Relaxed structures from a DFT study of the etch step *PtF + *F → PtF2(g) (the Pt is an adatom, and takes F from the terrace) on Pt(111) with 0.9 F per nm² on its terrace

They can include metastable forms and reference structures, such as a clean host or a free molecule. Learned potentials proposed many of the starting structures, and made any amorphous part.

A slab (2 F and 65 Pt atoms), relaxed in r2SCAN+rVV10 with the first 32 atoms held:
67
Lattice="11.1024 0 0 -5.5512 9.615 0 0 0 22.5" pbc="T T F"
Pt 0 1.603 6
Pt 2.776 1.603 6
Pt 5.551 1.603 6
Pt 8.327 1.603 6
Pt -1.388 4.006 6
Pt 1.388 4.006 6
Pt 4.163 4.006 6
Pt 6.939 4.006 6
Pt -2.776 6.41 6
Pt 0 6.41 6
Pt 2.776 6.41 6
Pt 5.551 6.41 6
Pt -4.163 8.814 6
Pt -1.388 8.814 6
Pt 1.388 8.814 6
Pt 4.163 8.814 6
Pt 1.388 0.801 8.266
Pt 4.163 0.801 8.266
Pt 6.939 0.801 8.266
Pt 9.715 0.801 8.266
Pt 0 3.205 8.266
Pt 2.776 3.205 8.266
Pt 5.551 3.205 8.266
Pt 8.327 3.205 8.266
Pt -1.388 5.609 8.266
Pt 1.388 5.609 8.266
Pt 4.163 5.609 8.266
Pt 6.939 5.609 8.266
Pt -2.776 8.012 8.266
Pt 0 8.012 8.266
Pt 2.776 8.012 8.266
Pt 5.551 8.012 8.266
Pt 5.546 0.002 10.502
Pt 8.328 0.006 10.503
Pt 1.377 2.407 10.51
Pt 4.166 2.411 10.522
Pt 6.941 2.402 10.509
Pt 9.711 2.4 10.503
Pt -0.004 4.81 10.54
Pt 2.774 4.808 10.506
Pt 5.546 4.802 10.522
Pt 8.322 4.812 10.502
Pt -4.163 7.214 10.495
Pt -1.371 7.202 10.541
Pt 1.383 7.213 10.541
Pt 4.154 7.219 10.511
Pt -5.547 9.613 10.503
Pt -2.777 9.613 10.495
Pt -0.016 1.582 12.796
Pt 2.771 1.58 12.784
Pt 5.558 1.592 12.798
Pt 8.321 1.606 12.804
Pt -1.424 3.984 12.783
Pt 1.351 3.959 12.789
Pt 4.205 3.983 12.82
Pt 6.953 4.006 12.797
Pt -2.803 6.415 12.783
Pt 5.568 6.426 12.785
Pt 2.798 6.465 12.791
Pt -4.17 8.817 12.796
Pt -1.406 8.836 12.784
Pt 4.172 8.839 12.796
Pt 1.389 8.857 12.784
Pt -0.03 6.429 12.853
Pt 2.742 4.824 14.726
F 0.102 6.35 14.805
F 2.84 4.756 16.602

A slab (2 F and 65 Pt atoms), relaxed in r2SCAN+rVV10 with the first 32 atoms held:
67
Lattice="11.1024 0 0 -5.5512 9.615 0 0 0 22.5" pbc="T T F"
Pt 0 1.603 6
Pt 2.776 1.603 6
Pt 5.551 1.603 6
Pt 8.327 1.603 6
Pt -1.388 4.006 6
Pt 1.388 4.006 6
Pt 4.163 4.006 6
Pt 6.939 4.006 6
Pt -2.776 6.41 6
Pt 0 6.41 6
Pt 2.776 6.41 6
Pt 5.551 6.41 6
Pt -4.163 8.814 6
Pt -1.388 8.814 6
Pt 1.388 8.814 6
Pt 4.163 8.814 6
Pt 1.388 0.801 8.266
Pt 4.163 0.801 8.266
Pt 6.939 0.801 8.266
Pt 9.715 0.801 8.266
Pt 0 3.205 8.266
Pt 2.776 3.205 8.266
Pt 5.551 3.205 8.266
Pt 8.327 3.205 8.266
Pt -1.388 5.609 8.266
Pt 1.388 5.609 8.266
Pt 4.163 5.609 8.266
Pt 6.939 5.609 8.266
Pt -2.776 8.012 8.266
Pt 0 8.012 8.266
Pt 2.776 8.012 8.266
Pt 5.551 8.012 8.266
Pt 0.005 0.02 10.5
Pt 2.778 0.021 10.498
Pt 5.554 0.025 10.504
Pt 8.326 0.033 10.508
Pt 1.386 2.431 10.509
Pt 6.946 2.427 10.505
Pt -2.777 4.824 10.497
Pt -0.002 4.827 10.513
Pt 2.786 4.835 10.501
Pt 5.549 4.805 10.52
Pt -4.164 7.218 10.486
Pt -1.39 7.23 10.498
Pt 1.396 7.243 10.52
Pt 4.159 7.234 10.519
Pt -1.363 2.412 10.565
Pt 4.145 2.41 10.569
Pt -4.155 8.79 12.723
Pt -0.07 1.718 12.798
Pt 2.848 1.708 12.78
Pt 5.601 1.655 12.809
Pt 8.297 1.668 12.815
Pt -1.427 4.115 12.811
Pt 1.34 4.117 12.764
Pt 4.241 4.092 12.833
Pt 6.97 4.071 12.814
Pt -2.766 6.461 12.8
Pt -0.016 6.509 12.794
Pt 2.78 6.529 12.827
Pt 5.569 6.466 12.79
Pt -1.377 8.874 12.777
Pt 1.385 8.892 12.807
Pt 4.171 8.894 12.78
F 1.396 1.379 14.384
Pt 2.76 4.852 14.751
F 2.725 4.748 16.63

A slab (2 F and 65 Pt atoms), relaxed in r2SCAN+rVV10 with the first 32 atoms held:
67
Lattice="11.1024 0 0 -5.5512 9.615 0 0 0 22.5" pbc="T T F"
Pt 0 1.603 6
Pt 2.776 1.603 6
Pt 5.551 1.603 6
Pt 8.327 1.603 6
Pt -1.388 4.006 6
Pt 1.388 4.006 6
Pt 4.163 4.006 6
Pt 6.939 4.006 6
Pt -2.776 6.41 6
Pt 0 6.41 6
Pt 2.776 6.41 6
Pt 5.551 6.41 6
Pt -4.163 8.814 6
Pt -1.388 8.814 6
Pt 1.388 8.814 6
Pt 4.163 8.814 6
Pt 1.388 0.801 8.266
Pt 4.163 0.801 8.266
Pt 6.939 0.801 8.266
Pt 9.715 0.801 8.266
Pt 0 3.205 8.266
Pt 2.776 3.205 8.266
Pt 5.551 3.205 8.266
Pt 8.327 3.205 8.266
Pt -1.388 5.609 8.266
Pt 1.388 5.609 8.266
Pt 4.163 5.609 8.266
Pt 6.939 5.609 8.266
Pt -2.776 8.012 8.266
Pt 0 8.012 8.266
Pt 2.776 8.012 8.266
Pt 5.551 8.012 8.266
Pt 2.78 0.001 10.492
Pt 5.547 0.001 10.492
Pt -1.388 2.405 10.505
Pt 1.392 2.4 10.502
Pt 4.164 2.43 10.538
Pt 6.936 2.4 10.502
Pt -2.775 4.809 10.507
Pt 0 4.809 10.507
Pt 2.779 4.805 10.512
Pt 5.548 4.805 10.511
Pt -1.388 7.216 10.498
Pt 1.407 7.197 10.528
Pt 4.164 7.215 10.535
Pt 6.92 7.197 10.528
Pt 2.785 9.608 10.537
Pt 5.542 9.608 10.538
Pt 0.007 1.627 12.784
Pt 2.766 1.576 12.798
Pt 5.562 1.576 12.798
Pt 8.321 1.627 12.784
Pt 4.164 3.917 12.822
Pt -1.387 4.004 12.796
Pt 1.373 3.998 12.786
Pt 6.954 3.998 12.787
Pt -2.745 6.408 12.795
Pt -0.03 6.408 12.795
Pt 2.7 6.431 12.802
Pt 5.627 6.431 12.802
Pt -4.12 8.835 12.779
Pt -1.388 8.81 12.803
Pt 1.345 8.835 12.779
Pt 4.164 8.839 12.848
Pt 4.163 5.612 14.697
F 4.164 8.725 14.801
F 4.163 5.486 16.574

A molecule (2 F and 1 Pt atoms, net moment 2 μB), relaxed in r2SCAN+rVV10:
3
pbc="F F F"
Pt 0 0 0
F -0.053 -1.777 -0.407
F 0.054 1.777 0.408

A slab (2 F and 65 Pt atoms), relaxed in r2SCAN+rVV10 with the first 32 atoms held:
67
Lattice="11.1024 0 0 -5.5512 9.615 0 0 0 22.5" pbc="T T F"
Pt 0 1.603 6
Pt 2.776 1.603 6
Pt 5.551 1.603 6
Pt 8.327 1.603 6
Pt -1.388 4.006 6
Pt 1.388 4.006 6
Pt 4.163 4.006 6
Pt 6.939 4.006 6
Pt -2.776 6.41 6
Pt 0 6.41 6
Pt 2.776 6.41 6
Pt 5.551 6.41 6
Pt -4.163 8.814 6
Pt -1.388 8.814 6
Pt 1.388 8.814 6
Pt 4.163 8.814 6
Pt 1.388 0.801 8.266
Pt 4.163 0.801 8.266
Pt 6.939 0.801 8.266
Pt 9.715 0.801 8.266
Pt 0 3.205 8.266
Pt 2.776 3.205 8.266
Pt 5.551 3.205 8.266
Pt 8.327 3.205 8.266
Pt -1.388 5.609 8.266
Pt 1.388 5.609 8.266
Pt 4.163 5.609 8.266
Pt 6.939 5.609 8.266
Pt -2.776 8.012 8.266
Pt 0 8.012 8.266
Pt 2.776 8.012 8.266
Pt 5.551 8.012 8.266
Pt 0.007 0.004 10.504
Pt 8.324 0.002 10.504
Pt -1.382 2.402 10.508
Pt 1.39 2.398 10.504
Pt 4.159 2.423 10.531
Pt 6.942 2.409 10.52
Pt -0.001 4.813 10.504
Pt 2.777 4.809 10.516
Pt 5.551 4.81 10.516
Pt 8.324 4.804 10.521
Pt -1.384 7.216 10.494
Pt 1.409 7.202 10.531
Pt 4.165 7.213 10.517
Pt 6.922 7.208 10.532
Pt -2.766 9.612 10.502
Pt 0 9.612 10.494
Pt 0.008 1.603 12.805
Pt 2.766 1.571 12.799
Pt 5.561 1.558 12.786
Pt 8.356 1.587 12.8
Pt 4.163 3.915 12.783
Pt -1.354 3.996 12.8
Pt 1.378 3.993 12.774
Pt 7.003 3.977 12.789
Pt -2.727 6.432 12.787
Pt -0.028 6.413 12.799
Pt 2.696 6.462 12.786
Pt 5.635 6.463 12.785
Pt -4.137 8.845 12.8
Pt -1.379 8.814 12.805
Pt 1.376 8.845 12.8
Pt 4.174 8.837 12.774
Pt 4.837 5.222 14.91
F 6.535 4.235 14.99
F 3.135 6.21 14.951

A slab (2 F and 65 Pt atoms), relaxed in r2SCAN+rVV10 with the first 32 atoms held:
67
Lattice="11.1024 0 0 -5.5512 9.615 0 0 0 22.5" pbc="T T F"
Pt 0 1.603 6
Pt 2.776 1.603 6
Pt 5.551 1.603 6
Pt 8.327 1.603 6
Pt -1.388 4.006 6
Pt 1.388 4.006 6
Pt 4.163 4.006 6
Pt 6.939 4.006 6
Pt -2.776 6.41 6
Pt 0 6.41 6
Pt 2.776 6.41 6
Pt 5.551 6.41 6
Pt -4.163 8.814 6
Pt -1.388 8.814 6
Pt 1.388 8.814 6
Pt 4.163 8.814 6
Pt 1.388 0.801 8.266
Pt 4.163 0.801 8.266
Pt 6.939 0.801 8.266
Pt 9.715 0.801 8.266
Pt 0 3.205 8.266
Pt 2.776 3.205 8.266
Pt 5.551 3.205 8.266
Pt 8.327 3.205 8.266
Pt -1.388 5.609 8.266
Pt 1.388 5.609 8.266
Pt 4.163 5.609 8.266
Pt 6.939 5.609 8.266
Pt -2.776 8.012 8.266
Pt 0 8.012 8.266
Pt 2.776 8.012 8.266
Pt 5.551 8.012 8.266
Pt 0.003 -0.001 10.504
Pt 8.319 0.002 10.504
Pt 1.384 2.408 10.52
Pt 4.168 2.421 10.531
Pt 6.937 2.396 10.504
Pt 9.708 2.4 10.508
Pt -2.774 4.811 10.504
Pt 0.002 4.803 10.52
Pt 2.776 4.808 10.515
Pt 5.55 4.807 10.516
Pt -1.392 7.214 10.494
Pt 1.405 7.206 10.531
Pt 4.162 7.21 10.516
Pt 6.918 7.199 10.531
Pt -2.775 9.61 10.494
Pt -0.01 9.609 10.502
Pt -0.03 1.582 12.799
Pt 2.765 1.553 12.786
Pt 5.561 1.566 12.799
Pt 8.319 1.598 12.805
Pt 4.164 3.91 12.783
Pt -1.421 3.991 12.799
Pt 1.325 3.97 12.789
Pt 6.949 3.988 12.774
Pt -2.748 6.407 12.8
Pt -0.049 6.427 12.786
Pt 2.692 6.459 12.783
Pt 5.63 6.456 12.786
Pt -4.152 8.84 12.8
Pt -1.397 8.809 12.806
Pt 1.361 8.84 12.799
Pt 4.152 8.832 12.774
Pt 3.488 5.219 14.91
F 1.785 4.236 14.988
F 5.191 6.202 14.953

A slab (2 F and 65 Pt atoms), relaxed in r2SCAN+rVV10 with the first 32 atoms held:
67
Lattice="11.1024 0 0 -5.5512 9.615 0 0 0 22.5" pbc="T T F"
Pt 0 1.603 6
Pt 2.776 1.603 6
Pt 5.551 1.603 6
Pt 8.327 1.603 6
Pt -1.388 4.006 6
Pt 1.388 4.006 6
Pt 4.163 4.006 6
Pt 6.939 4.006 6
Pt -2.776 6.41 6
Pt 0 6.41 6
Pt 2.776 6.41 6
Pt 5.551 6.41 6
Pt -4.163 8.814 6
Pt -1.388 8.814 6
Pt 1.388 8.814 6
Pt 4.163 8.814 6
Pt 1.388 0.801 8.266
Pt 4.163 0.801 8.266
Pt 6.939 0.801 8.266
Pt 9.715 0.801 8.266
Pt 0 3.205 8.266
Pt 2.776 3.205 8.266
Pt 5.551 3.205 8.266
Pt 8.327 3.205 8.266
Pt -1.388 5.609 8.266
Pt 1.388 5.609 8.266
Pt 4.163 5.609 8.266
Pt 6.939 5.609 8.266
Pt -2.776 8.012 8.266
Pt 0 8.012 8.266
Pt 2.776 8.012 8.266
Pt 5.551 8.012 8.266
Pt -0.001 0.014 10.512
Pt 2.778 0.02 10.501
Pt 5.549 0.02 10.501
Pt 8.328 0.014 10.512
Pt -1.387 2.419 10.509
Pt 1.387 2.417 10.509
Pt 4.164 2.436 10.52
Pt 6.941 2.417 10.509
Pt -2.776 4.825 10.509
Pt 0.001 4.825 10.509
Pt 2.782 4.815 10.53
Pt 5.545 4.815 10.53
Pt -1.388 7.232 10.499
Pt 1.407 7.22 10.525
Pt 4.164 7.221 10.52
Pt 6.921 7.219 10.526
Pt -0.002 1.644 12.797
Pt 2.778 1.644 12.795
Pt 5.551 1.644 12.795
Pt 8.331 1.644 12.797
Pt -1.387 4.038 12.797
Pt 1.37 4.036 12.788
Pt 6.959 4.037 12.789
Pt -2.75 6.451 12.791
Pt -0.023 6.452 12.79
Pt 2.713 6.484 12.815
Pt 5.616 6.484 12.815
Pt -4.143 8.878 12.79
Pt -1.387 8.858 12.792
Pt 1.369 8.878 12.79
Pt 4.165 8.87 12.799
Pt 4.165 4.004 12.879
Pt 4.164 5.773 14.755
F 4.157 7.346 15.888
F 4.169 4.752 16.357
